Relaxed structures from a DFT study of interstitial O in amorphous In-Ga oxide (In:Ga = 1:2)

They can include metastable forms and reference structures, such as a clean host or a free molecule. Learned potentials proposed many of the starting structures, and made any amorphous part.

A periodic cell (Ga48In24O109, charge -2), relaxed in HSE06:
181
Lattice="12.9683 0 0 0 12.9683 0 0 0 12.9683" pbc="T T T"
O 11.043 10.244 0.027
O 8.258 2.284 0.297
O 6.858 4.89 0.309
In 8.659 6.03 0.325
O 6.534 12.518 0.273
O 10.361 7.226 0.537
O 3.518 11.244 0.479
In 10.558 3.284 0.64
In 3.833 5.846 0.732
Ga 4.775 12.537 0.712
Ga 4.381 2.501 0.786
Ga 1.275 11.722 0.764
Ga 8.236 0.441 0.889
O 12.179 4.978 0.86
O 5.372 8.983 0.946
O 1.093 9.908 1.018
Ga 0.887 4.197 1.132
O 9.302 11.842 1.143
O 12.434 12.29 1.124
Ga 12.61 1.172 1.222
Ga 7.319 9.134 1.371
O 1.678 0.367 1.488
Ga 7.322 3.558 1.451
Ga 11.713 6.623 1.616
O 5.963 2.24 1.694
Ga 11.07 11.149 1.717
O 10.846 1.609 1.817
O 9.149 4.367 1.751
O 7.669 7.261 1.805
O 3.104 7.539 1.851
O 0.447 2.702 2.122
O 2.083 5.128 2.143
O 3.236 2.509 2.226
O 4.818 5.245 2.407
O 0.153 7.336 2.499
Ga 4.426 8.614 2.503
O 8.841 9.363 2.547
O 4.514 12.902 2.509
O 6.603 10.687 2.594
Ga 0.498 9.299 2.747
O 8.051 0.569 2.824
Ga 2.848 0.803 2.798
O 11.683 9.697 2.867
O 10.486 6.376 3.08
Ga 1.856 6.807 3.112
Ga 8.947 7.658 3.214
In 8.473 11.383 3.191
O 7.062 4.156 3.261
O 1.195 10.985 3.532
Ga 5.246 11.439 3.537
O 10.579 11.901 3.456
In 6.187 1.45 3.649
In 3.516 4.102 3.604
Ga 6.172 5.867 3.554
O 4.014 10.084 3.644
In 10.255 1.024 3.717
O 5.505 7.712 3.709
In 9.034 4.58 3.825
Ga 0.295 2.669 3.978
O 1.704 8.498 3.977
O 12.449 1.058 4.196
O 7.975 6.414 4.359
O 2.414 0.494 4.549
O 9.966 2.933 4.497
O 12.413 4.139 4.625
O 2.483 5.719 4.623
O 4.413 2.461 4.717
Ga 11.218 6.614 4.773
Ga 2.341 10.051 4.761
In 10.937 10.082 4.83
O 5.755 12.669 4.767
In 0.545 12.434 4.891
O 1.84 3.138 5.018
O 5.132 5.245 5.043
O 9.98 8.025 5.005
O 8.937 10.619 5.095
O 7.137 2.297 5.293
O 12.916 6.567 5.302
Ga 0.889 4.892 5.62
In 5.286 8.55 5.561
O 9.558 0.486 5.678
O 10.149 5.482 5.817
Ga 2.996 1.718 5.874
O 6.109 10.389 6.003
In 5.662 3.515 6.055
O 3.35 9.155 6.068
O 12.45 9.19 6.057
Ga 3.646 5.921 6.219
Ga 8.761 6.838 6.19
O 1.485 11.094 6.188
In 10.954 3.508 6.263
O 11.851 11.749 6.305
Ga 7.866 9.972 6.359
Ga 8.263 1.517 6.484
O 7.399 8.19 6.462
Ga 0.476 7.705 6.661
In 5.413 12.223 6.813
Ga 10.843 0.196 6.938
O 11.849 1.75 7.037
O 1.879 6.309 6.97
O 4.792 7.141 7.021
O 3.834 4.273 7.105
O 4.354 1.057 7.157
O 0.106 4.097 7.234
O 1.705 1.183 7.288
O 9.164 2.871 7.341
O 7.704 5.707 7.266
Ga 0.015 10.533 7.353
O 7.299 0.323 7.524
Ga 2.977 9.679 7.773
O 3.556 11.42 7.821
O 8.805 10.466 7.873
O 6.149 3.186 8.032
O 9.662 7.672 7.979
O 1.252 8.966 8.032
Ga 0.39 2.323 8.065
O 12.517 6.862 8.143
In 6.537 7.167 8.185
Ga 2.346 12.709 8.348
In 8.005 4.098 8.543
O 9.92 12.931 8.545
O 6.148 11.435 8.649
In 1.187 5.33 8.703
Ga 9.979 9.349 8.749
O 11.787 9.695 8.717
Ga 8.079 12.031 8.678
Ga 4.634 4.418 8.766
Ga 10.799 6.527 8.826
O 0.777 11.721 8.841
In 5.185 1.437 9.102
O 9.995 4.924 9.05
O 4.007 8.974 9.188
O 1.353 3.355 9.443
O 5.9 5.627 9.386
Ga 0.031 8.334 9.499
O 12.523 1.473 9.643
O 3.17 5.404 9.608
Ga 5.487 10.063 9.61
O 6.731 8.658 9.657
O 3.306 0.381 9.829
Ga 10.856 0.703 9.964
O 4.481 3.109 10.045
O 1.229 7.002 10.241
O 11.534 7.186 10.444
In 3.38 7.327 10.431
O 8.066 11.334 10.408
O 6.614 0.913 10.524
O 9.871 2.176 10.534
O 7.636 3.66 10.57
Ga 10.347 3.982 10.573
O 9.614 9.168 10.579
Ga 0.082 11.466 10.569
O 12.202 4.217 10.655
O 11.345 12.134 10.865
Ga 0.135 2.579 11.025
O 0.252 9.62 10.964
In 2.855 3.766 11.089
Ga 7.883 8.579 11.127
Ga 8.095 1.99 11.329
O 5.366 10.757 11.325
In 6.32 5.271 11.375
Ga 6.809 12.243 11.42
Ga 2.633 0.516 11.534
O 7.87 6.795 11.476
In 12.858 5.87 11.709
O 1.767 2.097 11.765
O 1.361 12.125 11.827
O 4.614 6.513 11.893
O 2.959 8.801 11.931
O 8.661 0.228 11.975
In 9.567 11.258 11.971
In 11.062 8.48 12.052
O 9.907 4.628 12.178
O 1.546 4.802 12.433
Ga 1.204 8.923 12.449
O 12.198 2.204 12.639
O 7.903 9.618 12.636
Ga 4.339 9.843 12.616
O 4.064 0.96 12.695
O 4.168 3.961 12.743
O 12.941 7.61 12.796
